Relaxed structures from a DFT study of a Si dangling bond (backed by two Si and one O) near the interface of HfO2/SiO2 on Si(001)

They can include metastable forms and reference structures, such as a clean host or a free molecule. Learned potentials proposed many of the starting structures, and made any amorphous part.

A reaction's end (H5Hf33O130Si122, charge +1), relaxed in HSE06:
290
Lattice="10.8885 0 0 0 10.8885 0 1.0762 -0.3654 37.9438" pbc="T T T"
O 3.019 8.256 0.079
O 2.858 2.71 0.173
O 8.297 8.125 0.232
Si 4.039 3.836 0.28
Si 9.456 9.265 0.253
Si 1.55 1.78 0.396
Si 1.962 6.997 0.384
Si 7.222 6.945 0.473
Si 7.506 1.787 0.563
Si 9.168 3.571 0.612
Si 3.935 9.255 0.921
Si 0.221 8.129 1.538
Si 8.492 0.015 1.706
Si 2.764 0.16 1.688
Si 5.679 2.776 1.653
Si 3.022 5.431 1.718
Si 8.309 5.376 1.806
Si 5.714 8.128 1.842
Si 0.085 2.773 1.869
Si 4.301 1.399 3.018
Si 9.783 6.783 3.011
Si 1.522 9.48 3.016
Si 1.563 4.144 3.087
Si 7.07 9.591 3.086
Si 9.791 1.276 3.195
Si 6.932 4.088 3.164
Si 4.32 6.748 3.166
Si 5.639 0.02 4.41
Si 2.932 2.739 4.402
Si 8.36 2.692 4.441
Si 0.215 5.478 4.449
Si 2.921 8.166 4.414
Si 8.419 8.156 4.39
Si 0.268 10.831 4.506
Si 5.661 5.438 4.559
Si 1.616 1.363 5.803
Si 6.993 1.362 5.795
Si 4.254 4.072 5.827
Si 9.736 4.079 5.78
Si 1.564 6.829 5.799
Si 7.064 6.829 5.817
Si 4.292 9.534 5.778
Si 9.75 9.486 5.81
Si 8.373 -0.009 7.119
Si 0.216 2.719 7.137
Si 2.914 5.466 7.149
Si 5.667 8.18 7.148
Si 2.957 0.008 7.171
Si 5.644 2.721 7.152
Si 8.398 5.438 7.168
Si 0.213 8.149 7.179
Si 4.321 1.369 8.532
Si 9.723 1.354 8.483
Si 1.565 4.104 8.496
Si 7.005 4.076 8.505
Si 4.299 6.803 8.502
Si 9.748 6.796 8.543
Si 1.577 9.52 8.508
Si 7.036 9.539 8.506
Si 11.061 -0.029 9.832
Si 2.96 2.777 9.839
Si 5.703 0.017 9.87
Si 8.352 2.7 9.855
Si 5.653 5.438 9.864
Si 11.103 5.433 9.887
Si 2.957 8.175 9.863
Si 8.372 8.168 9.879
Si 1.567 1.373 11.071
Si 9.687 4.078 11.196
Si 1.59 6.813 11.216
Si 6.992 6.81 11.222
Si 4.362 9.53 11.199
Si 7.032 1.352 11.288
Si 4.321 4.098 11.273
Si 9.71 9.529 11.265
Si 2.975 0.082 12.398
Si 11.063 2.647 12.426
Si 2.971 5.512 12.6
Si 8.343 5.457 12.57
Si 5.686 8.176 12.63
Si 11.114 8.166 12.573
Si 8.333 -0.048 12.692
Si 5.68 2.722 12.654
Si 1.533 4.036 13.695
Si 1.675 9.601 13.735
Si 4.283 1.307 13.928
Si 9.788 1.316 13.919
Si 9.735 6.812 13.924
Si 7.015 4.118 14.018
Si 4.259 6.916 14.043
Si 7.007 9.473 14.149
Si 0.563 0.178 15.15
Si 2.624 2.516 15.055
Si 10.939 5.175 15.056
Si 8.726 2.961 15.175
Si 3.284 8.771 15.211
Si 5.1 10.393 15.228
Si 5.855 5.762 15.306
Si 8.246 7.843 15.457
O 1.567 1.387 15.576
O 9.843 4.077 15.641
O 7.065 6.762 15.742
H 0.839 5.796 16.14
O 3.036 3.338 16.389
O 8.173 2.189 16.498
O 11.21 10.243 16.545
H 5.38 -0.066 16.627
O 5.116 5.408 16.708
O 2.498 8.656 16.672
O 8.915 8.1 16.937
Si 1.293 9.365 17.525
Si 2.578 3.392 17.941
O 6.468 3.548 17.866
Si 7.855 2.724 17.994
O 10.038 5.927 17.97
O 1.061 3.995 18.064
Si 5.31 4.645 18.112
Si 9.794 7.513 18.184
O 11.231 8.251 18.204
O 2.658 1.907 18.542
O 9.214 3.493 18.468
O 3.821 4.212 18.611
Si 10.493 4.508 18.633
O 1.97 10.27 18.677
O 7.452 1.515 18.956
O 5.942 5.563 19.283
Si 2.06 0.772 19.506
O 9.02 7.756 19.613
O 11.445 1.276 19.873
O 6.66 10.088 19.962
Si 7.526 0.557 20.241
O 10.701 4.749 20.202
O 9.121 0.27 20.429
Si 6.37 5.196 20.803
O 2.927 0.611 20.851
Si 10.383 1.043 21.041
O 7.81 4.545 21.087
Si 9.192 7.998 21.212
Hf 5.989 8.811 21.287
O 5.264 4.174 21.434
O 6.361 6.671 21.494
O 7.068 1.22 21.63
O 10.35 8.96 21.601
O 3.24 5.78 21.666
Hf 9.703 4.478 21.818
O 10.026 2.427 21.883
O 4.145 8.248 21.881
O 7.843 8.568 22.024
O 9.309 6.587 22.06
O 1.55 7.725 22.142
O 2.836 3.171 22.168
Si 3.874 4.389 22.192
O 11.038 0.295 22.322
Si 3.009 7.208 22.366
O 5.41 10.274 22.567
Hf 3.124 1.058 22.765
O 11.266 4.823 23.142
Hf 0.691 9.254 23.117
Hf 7.567 6.65 23.314
O 2.587 9.982 23.272
Hf 6.569 0.866 23.516
O 4.88 1.954 23.563
O 1.575 1.84 23.716
O 3.83 4.618 23.847
O 6.459 5.026 23.825
Hf 10.426 1.564 23.935
O 8.844 4.883 23.937
O 8.396 2.005 23.995
O 3.338 7.228 24.039
O 5.871 7.623 24.039
Hf 4.436 9.21 24.113
Hf 1.831 3.85 24.169
Hf 10.414 6.052 24.718
O 11.451 7.848 24.651
O 10.629 10.634 24.723
O 8.714 7.455 24.774
O 6.209 10.173 24.885
Hf 7.49 3.627 25.009
Hf 5.031 5.937 24.986
O 3.701 0.353 25.061
O 10.992 3.083 25.251
O 1.363 5.503 25.448
O 6.563 1.696 25.519
Hf 4.525 2.212 25.694
O 2.7 3.028 25.889
O 5.574 4.027 25.933
Hf 2.145 7.336 25.998
O 3.696 8.793 26.013
O 6.684 6.29 26.33
O 3.744 6.046 26.506
O 8.602 9.781 26.512
O 9.774 6.014 26.597
Hf 6.822 -0.227 26.741
Hf 8.291 7.596 26.771
Hf 10.52 10.449 26.773
O 1.447 0.793 26.856
O 7.972 3.771 26.909
O 1.27 9.14 26.862
Hf 3.013 10.491 26.895
O 9.918 1.475 27.037
Hf 0.926 2.731 27.148
O 4.675 0.928 27.343
O 6.494 8.846 27.556
Hf 6.497 4.938 27.893
O 9.967 7.946 28.014
O 1.924 6.914 28.056
O 7.246 1.155 28.175
O 10.373 3.93 28.2
O 2.226 3.805 28.319
Hf 8.858 2.516 28.366
O 4.893 3.705 28.476
Hf 3.368 5.488 28.483
O 8.018 6.184 28.545
Hf 9.951 5.878 28.732
O 5.204 6.424 28.848
O 2.772 9.718 28.858
O 10.612 10.343 28.858
Hf 0.825 8.528 28.958
Hf 5.578 1.894 29.187
O 0.908 1.887 29.357
O 7.282 3.475 29.407
Hf 5.764 8.361 29.383
O 5.384 10.502 29.64
O 3.715 1.523 29.902
O 11.059 6.958 30.11
Hf 2.344 2.989 30.197
O 9.25 1.878 30.262
O 2.881 5.131 30.374
O 7.389 8.26 30.353
Hf 3.585 10.381 30.509
Hf 10.877 0.503 30.563
O 9.532 4.652 30.77
O 4.427 8.513 30.917
O 0.915 9.381 30.867
O 5.852 2.482 31.246
Hf 7.92 3.242 31.383
O 1.921 0.883 31.6
O 1.065 3.706 31.669
Si 7.727 8.425 31.918
Si 10.584 4.512 31.974
O 3.516 3.413 32.056
O 7.062 4.912 32.096
Hf 11.175 7.882 32.115
O 9.186 7.873 32.185
O 9.882 0.101 32.275
O 2.408 7.239 32.267
O 7.463 9.96 32.339
Hf 2.521 5.215 32.442
Si 4.821 2.602 32.503
O 7.826 1.723 32.649
O 11.244 5.832 32.612
O 6.534 7.586 32.724
O 3.168 9.857 32.682
Si 8.418 0.259 32.922
O 4.226 1.136 32.893
Si 2.716 0.491 32.978
O 4.733 5.984 32.962
Hf 4.073 7.995 32.96
O 9.789 3.608 33.101
Si 6.381 5.953 33.082
O 5.421 3.304 33.852
O 11.194 8.702 33.937
O 1.905 0.795 34.31
H 5.669 9.605 34.263
O 2.434 5.22 34.419
O 7.181 5.857 34.509
O 8.267 0.074 34.553
Si 9.986 3.448 34.745
O 3.405 7.648 34.831
H 5.161 9.361 34.763
O 11.508 2.901 35.113
O 8.806 2.509 35.29
O 9.62 4.91 35.32
O 9.258 7.462 35.27
Si 1.947 1.961 35.434
O 3.483 2.524 35.364
Si 5.107 2.784 35.369
Si 2.442 6.475 35.42
Si 10.757 8.129 35.36
O 6.203 1.57 35.531
Si 8.475 6.063 35.467
Si 7.818 1.249 35.556
O 11.827 6.986 35.767
O 5.429 3.78 36.63
O 10.795 9.211 36.613
O 1.847 1.263 36.905
O 2.904 5.92 36.891
O 7.841 6.004 36.973
O 8.136 0.78 37.068
H 10.749 3.631 37.238
